Relaxed structures: Fm-3m PbS(100) on Pbca PdSe2(001)

2 cells of PbS(100) on 1 of PdSe2(001), with [010] along [100]; the film is strained by −0.7% and −2.8% in the plane and +0.7% along its normal. The learned potential PET-MAD placed the film on the substrate, for up to three pairs of terminations. DFT then relaxed up to 6 Å on each side of the interface, with the rest of the substrate held and the rest of the film rigid, and the same atoms of each slab alone.

The interface (16 Pb, 12 Pd, 16 S and 24 Se atoms), relaxed in r2SCAN+rVV10:
68
Lattice="5.7768 0 0 0 5.9009 0 0 0 57.6" pbc="T T F"
Se 3.528 2.279 6.527
Se 5.144 5.23 6.527
Pd 2.916 0.036 7.312
Pd 5.754 2.988 7.317
Se 0.643 0.716 7.971
Se 2.252 3.667 7.972
Se 3.531 0.692 10.338
Se 5.135 3.641 10.339
Pd 0 0 11.043
Pd 2.888 2.95 11.043
Se 0.646 2.25 11.765
Se 2.242 5.2 11.765
Se 3.534 2.25 14.193
Se 5.131 5.2 14.193
Pd 2.888 0 14.915
Pd 0 2.95 14.915
Se 0.646 0.701 15.637
Se 2.242 3.651 15.637
Se 3.534 0.701 18.066
Se 5.131 3.651 18.066
Pd 0 0 18.788
Pd 2.888 2.95 18.788
Se 0.646 2.25 19.51
Se 2.242 5.2 19.51
Se 3.534 2.25 21.938
Se 5.131 5.2 21.938
Pd 2.888 0 22.66
Pd 0 2.95 22.66
Se 0.645 0.699 23.379
Se 2.243 3.65 23.377
Se 3.531 0.674 25.78
Se 5.117 3.628 25.769
Pd 2.864 2.916 26.46
Pd 0.001 5.876 26.477
Se 0.627 2.22 27.234
Se 2.23 5.149 27.205
Pb 4.188 0.851 30.026
S 1.323 0.943 30.248
Pb 1.285 3.811 30.171
S 4.209 3.838 30.186
S 4.206 0.878 32.895
Pb 1.312 0.889 33.027
S 1.313 3.848 32.991
Pb 4.197 3.827 32.982
S 1.316 0.884 36.072
Pb 4.204 0.884 36.072
Pb 1.316 3.834 36.072
S 4.204 3.834 36.072
Pb 1.316 0.884 39.065
S 4.204 0.884 39.065
S 1.316 3.834 39.065
Pb 4.204 3.834 39.065
S 1.316 0.884 42.058
Pb 4.204 0.884 42.058
Pb 1.316 3.834 42.058
S 4.204 3.834 42.058
Pb 1.316 0.884 45.052
S 4.204 0.884 45.052
S 1.316 3.834 45.052
Pb 4.204 3.834 45.052
S 1.321 0.876 48.219
Pb 4.207 0.881 48.162
Pb 1.319 3.832 48.162
S 4.209 3.827 48.219
Pb 1.317 0.879 51.021
S 4.208 0.877 50.952
S 1.32 3.828 50.952
Pb 4.205 3.829 51.021

The strained slab of Fm-3m PbS(100) alone (16 Pb and 16 S atoms), relaxed in r2SCAN+rVV10:
32
Lattice="5.7768 0 0 0 5.9009 0 0 0 34.56" pbc="T T F"
Pb 4.19 0.846 6.82
Pb 1.302 3.796 6.82
S 1.306 0.845 6.895
S 4.194 3.796 6.895
S 4.194 0.845 9.623
S 1.306 3.795 9.623
Pb 1.304 0.849 9.682
Pb 4.192 3.8 9.682
S 1.301 0.852 12.791
Pb 4.189 0.852 12.791
Pb 1.301 3.802 12.791
S 4.189 3.802 12.791
Pb 1.301 0.852 15.784
S 4.189 0.852 15.784
S 1.301 3.802 15.784
Pb 4.189 3.802 15.784
S 1.301 0.852 18.778
Pb 4.189 0.852 18.778
Pb 1.301 3.802 18.778
S 4.189 3.802 18.778
Pb 1.301 0.852 21.771
S 4.189 0.852 21.771
S 1.301 3.802 21.771
Pb 4.189 3.802 21.771
S 1.306 0.844 24.938
Pb 4.192 0.849 24.881
Pb 1.304 3.8 24.881
S 4.194 3.795 24.938
Pb 1.302 0.847 27.74
S 4.194 0.845 27.672
S 1.305 3.796 27.672
Pb 4.19 3.797 27.74
